Relaxed structures: P41212 Ti5Si4(001) on Im-3m Na(100)

2 cells of Ti5Si4(001) on 5 of Na(100), with [1-10] along [02-1]; the film is strained by −1.0% and −1.0% in the plane and +0.6% along its normal. The learned potential PET-MAD placed the film on the substrate, for up to three pairs of terminations. DFT then relaxed up to 6 Å on each side of the interface, with the rest of the substrate held and the rest of the film rigid, and the same atoms of each slab alone.

The interface (30 Na, 32 Si and 40 Ti atoms), relaxed in r2SCAN+rVV10:
102
Lattice="4.1834 8.3667 0 -8.3667 4.1834 0 0 0 38.4" pbc="T T F"
Na -2.087 2.096 7.559
Na -6.27 6.28 7.559
Na -2.087 6.28 7.559
Na 2.096 6.28 7.559
Na -2.087 10.463 7.559
Na 0.001 0.002 9.715
Na -4.182 4.185 9.715
Na 0.001 4.185 9.715
Na -4.182 8.369 9.715
Na 0.001 8.368 9.715
Na -2.09 2.092 11.784
Na -6.273 6.276 11.784
Na -2.09 6.276 11.784
Na 2.094 6.276 11.784
Na -2.09 10.459 11.784
Na 0.009 4.149 13.623
Na -4.198 4.12 13.685
Na -4.599 8.379 14.065
Na -8.214 4.211 14.17
Na 0.583 8.819 14.162
Na -1.882 6.626 15.002
Na -2.056 9.9 16.435
Na 1.121 2.79 16.542
Na 1.874 6.323 16.521
Na -1.889 3.512 16.716
Na -4.871 4.798 16.824
Na -4.502 7.813 18.096
Na 1.346 9.434 18.063
Na -3.862 12.385 18.091
Na -1.525 6.323 18.194
Si -0.161 2.497 19.281
Si -2.106 8.89 19.315
Ti -5.185 2.865 19.522
Ti 1.029 4.823 19.495
Si -4.045 5.152 19.685
Si 2.189 7.121 19.686
Ti -2.04 3.84 20.248
Ti -6.318 5.934 20.264
Ti -4.097 10.105 20.269
Ti 0.003 8.014 20.394
Si -3.458 1.903 20.978
Si -6.975 3.655 21.047
Si -5.541 8.167 20.964
Si -0.693 5.733 21.061
Ti -1.036 0.651 21.338
Ti -3.09 6.974 21.35
Ti 0.349 3.407 21.781
Ti -1.737 9.695 21.817
Ti -4.597 4.011 22.26
Ti 1.685 6.084 22.268
Si -2.028 2.792 22.596
Si -4.122 9.069 22.603
Si -7.072 5.297 22.721
Si -0.792 7.376 22.767
Ti -5.656 7.19 23.323
Ti 0.619 9.283 23.33
Ti -1.462 5.058 23.389
Ti -3.549 11.343 23.385
Si -3.723 5.768 23.926
Si 2.551 7.854 23.927
Si 0.858 4.449 24.101
Si -1.23 10.737 24.107
Ti -0.393 1.97 24.464
Ti -2.485 8.252 24.48
Ti -3.106 3.329 24.879
Ti -5.197 9.604 24.879
Ti -5.848 4.707 25.269
Ti 0.427 6.799 25.269
Si -4.604 7.195 25.648
Si 1.671 9.286 25.648
Si -0.803 4.31 25.816
Si -2.894 10.585 25.816
Ti -2.729 5.687 26.337
Ti 3.546 7.779 26.337
Ti 1.5 3.614 26.42
Ti -0.592 9.889 26.42
Si -7.57 5.537 26.986
Si -1.295 7.629 26.986
Si -4.202 3.872 27.147
Si 2.073 5.964 27.147
Ti -1.708 2.585 27.502
Ti -3.8 8.86 27.502
Ti -5.158 6.144 27.937
Ti 1.117 8.236 27.937
Ti -6.527 3.431 28.406
Ti -0.251 5.523 28.406
Si -0.596 0.422 28.657
Si -2.687 6.697 28.657
Si -4.037 2.17 28.781
Si -6.128 8.445 28.781
Ti 0.78 2.375 29.416
Ti -1.312 8.65 29.416
Ti -3.441 4.509 29.505
Ti 2.834 6.601 29.505
Si -1.198 3.693 30.085
Si -3.29 9.968 30.085
Ti -2.231 1.286 30.278
Ti -4.322 7.561 30.278
Si -5.683 5.25 30.397
Si 0.592 7.341 30.397
Ti -7.891 4.064 30.86
Ti -1.617 6.155 30.86

The strained slab of P41212 Ti5Si4(001) alone (32 Si and 40 Ti atoms), relaxed in r2SCAN+rVV10:
72
Lattice="4.1834 8.3667 0 -8.3667 4.1834 0 0 0 25.6" pbc="T T F"
Si -0.098 2.549 6.998
Si -2.189 8.824 6.998
Ti 1.037 4.883 7.15
Ti -5.237 2.792 7.15
Si -4.086 5.07 7.425
Si 2.189 7.162 7.425
Ti -2.018 3.838 7.901
Ti -4.11 10.113 7.901
Ti -6.312 5.944 7.965
Ti -0.037 8.036 7.965
Si -3.458 1.91 8.627
Si -5.55 8.185 8.627
Si -6.98 3.659 8.718
Si -0.705 5.751 8.718
Ti -1.005 0.711 8.957
Ti -3.097 6.986 8.957
Ti 0.358 3.445 9.48
Ti -1.734 9.72 9.48
Ti -4.599 4.009 9.954
Ti 1.675 6.1 9.954
Si -2.036 2.817 10.26
Si -4.128 9.092 10.26
Si -7.069 5.311 10.397
Si -0.794 7.403 10.397
Ti -5.66 7.213 11.002
Ti 0.615 9.305 11.002
Ti -1.46 5.086 11.067
Ti -3.552 11.361 11.067
Si -3.724 5.791 11.585
Si 2.551 7.883 11.585
Si 0.858 4.471 11.778
Si -1.234 10.746 11.778
Ti -0.389 1.994 12.14
Ti -2.481 8.269 12.14
Ti -3.107 3.348 12.549
Ti -5.198 9.623 12.549
Ti -5.849 4.726 12.939
Ti 0.426 6.818 12.939
Si -4.605 7.214 13.318
Si 1.67 9.306 13.318
Si -0.804 4.329 13.486
Si -2.895 10.604 13.486
Ti -2.73 5.706 14.007
Ti 3.545 7.798 14.007
Ti 1.498 3.633 14.09
Ti -0.593 9.908 14.09
Si -7.571 5.556 14.656
Si -1.296 7.648 14.656
Si -4.203 3.891 14.817
Si 2.072 5.983 14.817
Ti -1.709 2.604 15.172
Ti -3.801 8.879 15.172
Ti -5.159 6.163 15.607
Ti 1.116 8.255 15.607
Ti -6.528 3.45 16.075
Ti -0.253 5.542 16.075
Si -0.597 0.441 16.326
Si -2.689 6.716 16.326
Si -4.038 2.19 16.451
Si -6.13 8.465 16.451
Ti 0.779 2.394 17.085
Ti -1.313 8.669 17.085
Ti -3.443 4.528 17.174
Ti 2.833 6.62 17.174
Si -1.199 3.712 17.755
Si -3.291 9.987 17.755
Ti -2.232 1.305 17.948
Ti -4.324 7.58 17.948
Si -5.684 5.269 18.066
Si 0.591 7.361 18.066
Ti -7.893 4.083 18.53
Ti -1.618 6.175 18.53

The interface (30 Na, 32 Si and 40 Ti atoms), relaxed in r2SCAN+rVV10:
102
Lattice="4.1834 8.3667 0 -8.3667 4.1834 0 0 0 38.4" pbc="T T F"
Na -2.087 2.096 7.606
Na -6.27 6.28 7.606
Na -2.087 6.28 7.606
Na 2.096 6.28 7.606
Na -2.087 10.463 7.606
Na 0.001 0.002 9.762
Na -4.182 4.185 9.762
Na 0.001 4.185 9.762
Na -4.182 8.369 9.762
Na 0.001 8.368 9.762
Na -2.09 2.092 11.831
Na -6.273 6.276 11.831
Na -2.09 6.276 11.831
Na 2.094 6.276 11.831
Na -2.09 10.459 11.831
Na 0.02 8.405 13.7
Na 0.073 0.21 13.823
Na -0.027 4.099 13.936
Na -4.199 8.01 13.925
Na -4.225 4.214 14.09
Na 2.072 6.279 15.274
Na -2.123 10.088 15.64
Na -1.904 2.557 16.359
Na -6.223 6.162 16.781
Na -2.146 6.08 16.922
Na -4.164 12.18 17.295
Na 0.479 8.473 17.37
Na -4.664 8.697 17.597
Na -4.966 3.217 18.522
Na 0.943 5.301 18.531
Ti -0.397 2.383 19.326
Ti -2.318 8.666 19.366
Si -1.568 4.602 19.768
Si -3.552 10.829 19.834
Ti -3.829 6.068 19.91
Ti 2.516 8.091 19.936
Si -6.278 7.043 19.998
Si 0.073 9.093 20.213
Ti -7.067 4.763 20.676
Ti -0.8 6.833 20.718
Ti -2.826 2.706 20.843
Ti -4.928 8.961 20.833
Si -4.706 4.217 21.418
Si 1.568 6.283 21.43
Si -0.857 1.361 21.576
Si -2.953 7.636 21.578
Ti 0.313 3.778 21.791
Ti -1.756 10.043 21.839
Ti -2.402 5.147 22.276
Ti -4.489 11.419 22.277
Ti -5.107 6.527 22.711
Ti 1.179 8.605 22.736
Si -6.402 4.016 23.058
Si -0.127 6.094 23.072
Si -1.788 2.741 23.246
Si -3.883 9.012 23.249
Ti -4.067 3.43 23.788
Ti 2.21 5.516 23.792
Ti 0.143 1.293 23.882
Ti -1.949 7.565 23.884
Si 1.538 3.21 24.413
Si -0.554 9.486 24.414
Si -3.449 5.694 24.571
Si 2.833 7.781 24.575
Ti -0.952 4.458 24.96
Ti -3.043 10.733 24.96
Ti -5.866 5.08 25.357
Ti 0.409 7.172 25.357
Ti -2.407 1.556 25.748
Ti -4.498 7.832 25.748
Si -4.894 2.796 26.112
Si 1.381 4.887 26.112
Si 0.069 0.304 26.296
Si -2.023 6.579 26.296
Ti 0.786 2.56 26.835
Ti -1.306 8.835 26.835
Ti -3.438 4.63 26.88
Ti 2.837 6.722 26.88
Si -1.53 3.237 27.493
Si -3.621 9.512 27.493
Si -5.306 6.175 27.619
Si 0.97 8.267 27.619
Ti -6.52 3.622 27.948
Ti -0.245 5.713 27.948
Ti -3.837 2.283 28.391
Ti -5.928 8.558 28.391
Ti -1.103 0.923 28.908
Ti -3.194 7.198 28.908
Si 0.142 3.337 29.179
Si -4.394 4.739 29.24
Si 1.881 6.831 29.24
Si -1.95 9.612 29.179
Ti -2.148 4.012 29.907
Ti -4.239 10.287 29.907
Ti -6.319 6.18 29.969
Ti -0.044 8.271 29.969
Si -7.571 4.141 30.445
Si -1.295 6.233 30.445
Ti -5.296 2.992 30.735
Ti 0.979 5.084 30.735
Si -2.972 1.861 30.828
Si -5.064 8.136 30.828

The strained slab of P41212 Ti5Si4(001) alone (32 Si and 40 Ti atoms), relaxed in r2SCAN+rVV10:
72
Lattice="4.1834 8.3667 0 -8.3667 4.1834 0 0 0 25.6" pbc="T T F"
Ti -0.313 2.435 7.058
Ti -2.404 8.71 7.058
Si -1.514 4.632 7.492
Si -3.605 10.907 7.492
Ti -3.802 5.984 7.663
Ti 2.473 8.075 7.663
Si -6.208 7.016 7.794
Si 0.067 9.108 7.794
Ti -7.049 4.756 8.394
Ti -0.774 6.848 8.394
Ti -2.826 2.711 8.506
Ti -4.917 8.986 8.506
Si -4.706 4.175 9.144
Si 1.569 6.267 9.144
Si -0.848 1.369 9.261
Si -2.94 7.644 9.261
Ti 0.323 3.778 9.479
Ti -1.768 10.053 9.478
Ti -2.404 5.155 9.985
Ti -4.495 11.43 9.985
Ti -5.081 6.52 10.421
Ti 1.194 8.612 10.421
Si -6.399 4.011 10.772
Si -0.124 6.103 10.772
Si -1.784 2.74 10.938
Si -3.876 9.015 10.938
Ti -4.057 3.428 11.498
Ti 2.218 5.519 11.498
Ti 0.144 1.298 11.584
Ti -1.947 7.573 11.584
Si 1.547 3.21 12.115
Si -0.545 9.485 12.115
Si -3.441 5.695 12.279
Si 2.834 7.787 12.279
Ti -0.948 4.458 12.663
Ti -3.039 10.733 12.663
Ti -5.862 5.08 13.06
Ti 0.413 7.172 13.06
Ti -2.403 1.557 13.451
Ti -4.494 7.832 13.451
Si -4.89 2.796 13.815
Si 1.385 4.888 13.815
Si 0.072 0.304 13.999
Si -2.019 6.579 13.999
Ti 0.79 2.56 14.538
Ti -1.302 8.835 14.538
Ti -3.434 4.631 14.583
Ti 2.841 6.722 14.583
Si -1.526 3.237 15.196
Si -3.617 9.513 15.196
Si -5.301 6.176 15.322
Si 0.973 8.267 15.322
Ti -6.516 3.622 15.651
Ti -0.241 5.714 15.651
Ti -3.833 2.283 16.095
Ti -5.924 8.558 16.095
Ti -1.099 0.924 16.611
Ti -3.19 7.199 16.611
Si 0.146 3.337 16.882
Si -4.391 4.74 16.943
Si 1.885 6.832 16.943
Si -1.946 9.612 16.882
Ti -2.144 4.012 17.61
Ti -4.235 10.287 17.61
Ti -6.315 6.18 17.672
Ti -0.04 8.272 17.672
Si -7.567 4.141 18.148
Si -1.292 6.233 18.148
Ti -5.292 2.993 18.438
Ti 0.983 5.084 18.438
Si -2.968 1.861 18.531
Si -5.06 8.136 18.531

The interface (30 Na, 32 Si and 40 Ti atoms), relaxed in r2SCAN+rVV10:
102
Lattice="4.1834 8.3667 0 -8.3667 4.1834 0 0 0 38.4" pbc="T T F"
Na -2.087 2.096 7.586
Na -6.27 6.28 7.586
Na -2.087 6.28 7.586
Na 2.096 6.28 7.586
Na -2.087 10.463 7.586
Na 0.001 0.002 9.741
Na -4.182 4.185 9.741
Na 0.001 4.185 9.741
Na -4.182 8.369 9.741
Na 0.001 8.368 9.741
Na -2.09 2.092 11.81
Na -6.273 6.276 11.81
Na -2.09 6.276 11.81
Na 2.094 6.276 11.81
Na -2.09 10.459 11.81
Na 0.005 4.278 13.576
Na -4.168 12.381 13.716
Na -4.258 4.518 13.893
Na -0.019 8.166 13.87
Na -4.053 8.44 14.177
Na -2.14 2.205 15.202
Na -6.742 6.404 16.003
Na -1.31 10.59 16.344
Na -1.745 6.251 16.446
Na 1.665 5.399 16.451
Na -4.361 12.171 17.075
Na 0.97 8.254 17.632
Na -4.502 5.222 17.92
Na -1.364 3.118 18.082
Na -3.573 9.005 18.073
Si -6.494 3.336 19.038
Si -0.126 5.591 19.037
Ti -4.157 2.288 19.739
Ti 2.128 4.382 19.724
Ti -7.438 5.811 19.793
Ti -1.215 7.914 19.852
Ti -2.447 5.219 20.498
Si -5.095 6.415 20.501
Si 1.15 8.493 20.526
Ti -4.579 11.462 20.466
Si -0.165 3.867 20.735
Si -2.279 10.139 20.814
Ti -1.542 1.941 21.335
Ti -5.707 4.122 21.394
Ti 0.556 6.201 21.445
Ti -3.63 8.208 21.376
Si -3.445 3.415 21.992
Si -5.541 9.678 21.993
Si -7.99 4.815 22.118
Si -1.715 6.908 22.161
Ti -6.778 7.259 22.502
Ti -0.503 9.349 22.52
Ti -4.015 5.865 22.875
Ti 2.261 7.956 22.868
Ti -1.307 4.511 23.288
Ti -3.405 10.793 23.293
Si -2.544 1.991 23.681
Si -4.644 8.262 23.692
Si -6.325 4.916 23.831
Si -0.05 7.009 23.859
Ti -4.417 3.51 24.402
Ti 1.856 5.6 24.4
Ti -0.269 1.405 24.455
Ti -2.366 7.683 24.472
Si 0.418 3.672 25.023
Si -1.674 9.947 25.023
Si -2.958 5.351 25.188
Si 3.317 7.443 25.188
Ti -5.463 6.625 25.564
Ti 0.813 8.717 25.564
Ti -2.011 3.071 25.951
Ti -4.102 9.346 25.951
Ti -6.914 3.711 26.353
Ti -0.639 5.803 26.353
Si -4.436 2.484 26.718
Si 1.839 4.576 26.718
Si -1.012 0.764 26.874
Si -3.104 7.039 26.874
Ti 0.357 2.699 27.458
Ti -3.82 4.732 27.516
Ti 2.456 6.824 27.516
Ti -1.735 8.974 27.458
Si -6.09 5.426 28.114
Si 0.185 7.518 28.114
Si -1.482 4.162 28.244
Si -3.574 10.437 28.244
Ti -2.769 1.656 28.479
Ti -4.861 7.931 28.479
Ti -5.503 3.033 29.038
Ti 0.772 5.125 29.038
Ti -8.236 4.419 29.323
Ti -1.961 6.511 29.323
Si -3.167 3.876 29.932
Si -6.898 6.904 29.85
Si -0.623 8.996 29.85
Si -5.259 10.151 29.932
Ti -0.793 3.346 30.535
Ti -5.038 5.366 30.466
Ti 1.237 7.457 30.466
Ti -2.885 9.621 30.535
Si -1.75 1.155 30.849
Si -3.842 7.43 30.849

The strained slab of P41212 Ti5Si4(001) alone (32 Si and 40 Ti atoms), relaxed in r2SCAN+rVV10:
72
Lattice="4.1834 8.3667 0 -8.3667 4.1834 0 0 0 25.6" pbc="T T F"
Si -6.393 3.369 6.909
Si -0.118 5.46 6.909
Ti -4.104 2.295 7.626
Ti 2.171 4.386 7.626
Ti -7.45 5.795 7.668
Ti -1.175 7.886 7.668
Si -5.06 6.372 8.304
Si 1.215 8.463 8.304
Ti -2.417 5.22 8.369
Ti -4.508 11.495 8.369
Si -0.146 3.842 8.623
Si -2.238 10.117 8.623
Ti -1.525 1.917 9.215
Ti -3.616 8.192 9.215
Ti -5.689 4.104 9.295
Ti 0.586 6.196 9.295
Si -3.414 3.414 9.854
Si -5.505 9.689 9.854
Si -7.96 4.831 10.002
Si -1.685 6.923 10.002
Ti -6.741 7.254 10.358
Ti -0.466 9.346 10.358
Ti -3.992 5.863 10.731
Ti 2.283 7.955 10.731
Ti -1.287 4.513 11.154
Ti -3.378 10.788 11.154
Si -2.521 1.985 11.548
Si -4.612 8.26 11.548
Si -6.302 4.915 11.714
Si -0.027 7.007 11.714
Ti -0.245 1.409 12.325
Ti -4.391 3.509 12.257
Ti 1.884 5.601 12.257
Ti -2.337 7.684 12.325
Si 0.446 3.671 12.881
Si -1.646 9.946 12.881
Si -2.93 5.351 13.047
Si 3.345 7.442 13.047
Ti -5.434 6.625 13.422
Ti 0.841 8.716 13.422
Ti -1.982 3.071 13.809
Ti -4.074 9.346 13.809
Ti -6.886 3.711 14.212
Ti -0.611 5.802 14.212
Si -4.407 2.484 14.577
Si 1.868 4.575 14.577
Si -0.984 0.763 14.732
Si -3.075 7.038 14.732
Ti 0.385 2.698 15.317
Ti -1.707 8.973 15.317
Ti -3.791 4.732 15.375
Ti 2.484 6.824 15.375
Si -6.062 5.426 15.972
Si 0.213 7.517 15.972
Si -1.454 4.162 16.103
Si -3.546 10.437 16.103
Ti -2.741 1.655 16.338
Ti -4.833 7.93 16.338
Ti -5.475 3.033 16.896
Ti 0.8 5.125 16.896
Ti -8.208 4.419 17.181
Ti -1.933 6.511 17.181
Si -6.87 6.904 17.709
Si -0.594 8.996 17.709
Si -3.139 3.876 17.79
Si -5.231 10.151 17.79
Ti -5.009 5.365 18.324
Ti 1.266 7.457 18.324
Ti -0.765 3.345 18.394
Ti -2.857 9.62 18.394
Si -1.722 1.154 18.707
Si -3.814 7.43 18.707
